Relaxed crystal structures

Fe2Pd7 (P-31m), relaxed in r2SCAN:
{"group": "P-31m", "cell": {"a": 4.783, "c": 6.578}, "sites": [["Pd", "1a", 0, 0, 0], ["Fe", "2c", "1/3", "2/3", 0], ["Pd", "6k", 0.3414, 0, 0.3232]]}

FeCo2Pd6 (P-31m), relaxed in r2SCAN:
{"group": "P-31m", "cell": {"a": 4.702, "c": 6.561}, "sites": [["Fe", "1a", 0, 0, 0], ["Co", "2c", "1/3", "2/3", 0], ["Pd", "6k", 0.3341, 0, 0.3192]]}

FeCo2Pt6 (P-31m), relaxed in r2SCAN:
{"group": "P-31m", "cell": {"a": 4.714, "c": 6.671}, "sites": [["Fe", "1a", 0, 0, 0], ["Co", "2c", "1/3", "2/3", 0], ["Pt", "6k", 0.3339, 0, 0.3147]]}

FeCoPt7 (P312), relaxed in r2SCAN:
{"group": "P312", "cell": {"a": 4.762, "c": 6.727}, "sites": [["Pt", "1a", 0, 0, 0], ["Fe", "1c", "1/3", "2/3", 0], ["Co", "1e", "2/3", "1/3", 0], ["Pt", "6l", 0.3395, 0.0003, 0.3223]]}

Fe2Pd6Cu (P-31m), relaxed in r2SCAN:
{"group": "P-31m", "cell": {"a": 4.783, "c": 6.434}, "sites": [["Cu", "1a", 0, 0, 0], ["Fe", "2c", "1/3", "2/3", 0], ["Pd", "6k", 0.3361, 0, 0.3177]]}

FeRhPt4 (P2/m), relaxed in r2SCAN:
{"group": "P2/m", "cell": {"a": 4.75, "b": 2.759, "c": 6.734, "beta": 89.76}, "sites": [["Fe", "1a", 0, 0, 0], ["Rh", "1e", 0.5, 0.5, 0], ["Pt", "2m", 0.3326, 0, 0.3231], ["Pt", "2n", 0.8353, 0.5, 0.3212]]}

Fe2Pd5Au2 (C2/m), relaxed in r2SCAN:
{"group": "C2/m", "cell": {"a": 4.862, "b": 8.296, "c": 6.726, "beta": 91.04}, "sites": [["Pd", "2a", 0, 0, 0], ["Fe", "4g", 0, 0.3293, 0], ["Au", "4i", 0.3299, 0, 0.3278], ["Pd", "8j", 0.3242, 0.3297, 0.3204]]}

FePd3 (P-3m1), relaxed in r2SCAN:
{"group": "P-3m1", "cell": {"a": 5.504, "c": 6.593}, "sites": [["Pd", "1a", 0, 0, 0], ["Fe", "3e", 0.5, 0, 0], ["Pd", "2d", "1/3", "2/3", 0.3178], ["Pd", "6i", 0.8314, 0.1686, 0.3242]]}

Fe2Pd5Pt2 (C2/m), relaxed in r2SCAN:
{"group": "C2/m", "cell": {"a": 4.774, "b": 8.315, "c": 6.603, "beta": 89.53}, "sites": [["Pd", "2a", 0, 0, 0], ["Fe", "4g", 0, 0.3341, 0], ["Pt", "4i", 0.3482, 0, 0.3197], ["Pd", "8j", 0.3344, 0.3298, 0.3244]]}

Fe2Pt7 (P-31m), relaxed in r2SCAN:
{"group": "P-31m", "cell": {"a": 4.789, "c": 6.702}, "sites": [["Fe", "2c", "1/3", "2/3", 0], ["Pt", "1a", 0, 0, 0], ["Pt", "6k", 0.3415, 0, 0.322]]}

Fe2Pd7 (Fmmm), relaxed in r2SCAN:
{"group": "Fmmm", "cell": {"a": 3.957, "b": 11.092, "c": 11.89}, "sites": [["Fe", "8i", 0, 0, 0.3423], ["Pd", "4a", 0, 0, 0], ["Pd", "8h", 0, 0.3345, 0], ["Pd", "16m", 0, 0.1562, 0.1715]]}

Fe2Pd7 (C2/m), relaxed in r2SCAN:
{"group": "C2/m", "cell": {"a": 8.616, "b": 3.892, "c": 8.166, "beta": 108.08}, "sites": [["Pd", "2a", 0, 0, 0], ["Pd", "4i", 0.334, 0, 0.1093], ["Fe", "4i", 0.6682, 0, 0.2228], ["Pd", "4i", -0.001, 0, 0.3301], ["Pd", "4i", 0.3315, 0, 0.4444]]}

Fe2Pd7 (C2/m), relaxed in r2SCAN:
{"group": "C2/m", "cell": {"a": 11.866, "b": 3.936, "c": 5.923, "beta": 109.41}, "sites": [["Pd", "2a", 0, 0, 0], ["Fe", "4i", 0.3413, 0, 0.0005], ["Pd", "4i", 0.2218, 0, 0.3127], ["Pd", "4i", 0.8813, 0, 0.3138], ["Pd", "4i", 0.5563, 0, 0.3302]]}

Fe2Pd5Pt2 (C2/m), relaxed in r2SCAN:
{"group": "C2/m", "cell": {"a": 11.865, "b": 3.949, "c": 8.132, "beta": 136.59}, "sites": [["Pd", "2a", 0, 0, 0], ["Fe", "4i", 0.3398, 0, -0.0019], ["Pt", "4i", 0.3264, 0, 0.3074], ["Pd", "4i", 0.9907, 0, 0.3202], ["Pd", "4i", 0.6649, 0, 0.3306]]}

Fe2Pd5Pt2 (Cm), relaxed in r2SCAN:
{"group": "Cm", "cell": {"a": 11.876, "b": 3.938, "c": 8.159, "beta": 136.56}, "sites": [["Pt", "2a", 0, 0, 0], ["Fe", "2a", 0.3437, 0, 0.0026], ["Fe", "2a", 0.6604, 0, 0.0033], ["Pt", "2a", 0.328, 0, 0.3095], ["Pd", "2a", 0.673, 0, 0.6887], ["Pd", "2a", 0.9904, 0, 0.3194], ["Pd", "2a", 0.0139, 0, 0.6842], ["Pd", "2a", 0.6678, 0, 0.3333], ["Pd", "2a", 0.3363, 0, 0.6694]]}
